Relaxed structures from a DFT study of O2 adsorbed on a free monolayer of MoS2, with one top S in 16 missing

They can include metastable forms and reference structures, such as a clean host or a free molecule. Learned potentials proposed many of the starting structures, and made any amorphous part.

A slab (Mo16O2S31), relaxed in r2SCAN+rVV10 with the first atom held:
49
Lattice="12.6927 0 0 -6.3464 10.9922 0 0 0 20" pbc="T T F"
S 1.587 0.916 5.052
S 3.155 3.664 5.047
S 9.521 3.663 5.046
S 4.751 0.892 5.069
S 7.925 0.892 5.069
S 11.092 0.916 5.052
S 6.338 3.642 5.05
S -0.008 3.688 5.052
S -1.608 6.441 5.085
S 1.591 6.441 5.085
S 4.761 6.403 5.085
S 7.915 6.403 5.085
S -3.211 9.179 5.1
S -0.009 9.163 5.094
S 3.194 9.179 5.1
S 6.338 9.113 5.185
Mo -0.008 1.85 6.602
Mo 3.166 1.842 6.611
Mo 6.338 1.817 6.616
Mo 9.511 1.842 6.61
Mo -1.597 4.589 6.614
Mo 1.58 4.589 6.614
Mo 4.741 4.551 6.61
Mo 7.935 4.551 6.609
Mo -0.009 7.337 6.642
Mo -4.78 10.144 6.65
Mo -1.606 10.07 6.648
Mo 1.589 10.07 6.648
Mo 4.763 10.144 6.649
Mo 6.338 7.235 6.698
Mo -3.204 7.332 6.658
Mo 3.186 7.332 6.658
O 6.338 9.769 7.986
S 4.748 0.922 8.179
S 7.928 0.922 8.178
S 1.591 0.981 8.181
S 11.086 0.981 8.18
S 6.338 3.639 8.166
S -0.008 3.675 8.164
S 3.158 3.658 8.168
S 9.518 3.658 8.168
S 4.721 6.323 8.196
S 7.954 6.323 8.196
S -1.597 6.41 8.191
S 1.579 6.41 8.191
S -3.23 9.173 8.203
S -0.008 9.162 8.204
S 3.213 9.173 8.203
O 6.338 8.404 8.373
